Relaxed crystal structures

NaGdAg6O8 (Pm-3), relaxed in r2SCAN:
{"group": "Pm-3", "cell": {"a": 5.995}, "sites": [["Na", "1a", 0, 0, 0], ["Ag", "6f", 0.249, 0, 0.5], ["Gd", "1b", 0.5, 0.5, 0.5], ["O", "8i", 0.2625, 0.2625, 0.2625]]}

NaAgO2 (C2/m), relaxed in r2SCAN:
{"group": "C2/m", "cell": {"a": 6.389, "b": 2.982, "c": 6.363, "beta": 121.56}, "sites": [["Ag", "2a", 0, 0, 0], ["Na", "2d", 0, 0.5, 0.5], ["O", "4i", 0.6699, 0, 0.2434]]}

CsAgO2 (Cmcm), relaxed in r2SCAN:
{"group": "Cmcm", "cell": {"a": 5.1, "b": 12.716, "c": 5.964}, "sites": [["Ag", "4c", 0, 1.0023, 0.25], ["Cs", "4c", 0, 0.3046, 0.25], ["O", "8f", 0, 0.105, -0.0047]]}

KAgO (I4/mmm), relaxed in r2SCAN:
{"group": "I4/mmm", "cell": {"a": 9.834, "c": 5.45}, "sites": [["Ag", "8h", 0.1487, 0.1487, 0], ["O", "8i", 0.2952, 0, 0], ["K", "8j", 0.1788, 0.5, 0]]}

LaAgO3 (Pbcm), relaxed in r2SCAN:
{"group": "Pbcm", "cell": {"a": 4.019, "b": 13.093, "c": 5.699}, "sites": [["La", "4d", 0.7377, 0.0818, 0.25], ["Ag", "4d", 0.0773, 0.3278, 0.25], ["O", "8e", 0.2551, 0.0796, -0.0068], ["O", "4c", 0.8304, 0.25, 0]]}

Cs3Ag2O4 (Cmcm), relaxed in r2SCAN:
{"group": "Cmcm", "cell": {"a": 6.59, "b": 10.343, "c": 12.055}, "sites": [["Ag", "4a", 0, 0, 0], ["Ag", "4c", 0, -0.0602, 0.25], ["O", "16h", 0.2063, -0.0636, 0.1102], ["Cs", "4c", 0, 0.3056, 0.25], ["Cs", "8f", 0, 0.345, 0.5743]]}

Rb3Ag2O4 (Cmcm), relaxed in r2SCAN:
{"group": "Cmcm", "cell": {"a": 6.428, "b": 9.646, "c": 11.941}, "sites": [["Ag", "4a", 0, 0, 0], ["Ag", "4c", 0, -0.0673, 0.25], ["O", "16h", 0.212, -0.0709, 0.1094], ["Rb", "4c", 0, 0.3072, 0.25], ["Rb", "8f", 0, 0.3475, 0.5682]]}

Rb2AgO2 (Immm), relaxed in r2SCAN:
{"group": "Immm", "cell": {"a": 8.953, "b": 6.355, "c": 3.345}, "sites": [["Ag", "2a", 0, 0, 0], ["O", "4h", 0, 0.2214, 0.5], ["Rb", "4f", 0.1773, 0.5, 0]]}

Rb2AgO2 (C2/m), no spin, relaxed in r2SCAN:
{"group": "C2/m", "cell": {"a": 9.759, "b": 6.726, "c": 12.698, "beta": 94.89}, "sites": [["Ag", "4g", 0, 0.203, 0], ["Ag", "4i", 0.0638, 0, 0.2591], ["O", "8j", 0.9791, 0.2206, 0.1586], ["O", "8j", 0.1497, 0.2106, 0.3545], ["Rb", "4i", 0.4338, 0, 0.3463], ["Rb", "4i", 0.7077, 0, 0.1982], ["Rb", "4i", 0.292, 0, 0.1044], ["Rb", "4i", 0.1775, 0, 0.5409]]}

Rb2NaAg2O4 (Cmcm), relaxed in r2SCAN:
{"group": "Cmcm", "cell": {"a": 6.159, "b": 9.907, "c": 11.662}, "sites": [["Ag", "4a", 0, 0, 0], ["Ag", "4c", 0, -0.0782, 0.25], ["O", "16h", 0.2226, -0.0821, 0.1241], ["Na", "4c", 0, 0.3788, 0.25], ["Rb", "8f", 0, 0.3448, 0.5637]]}
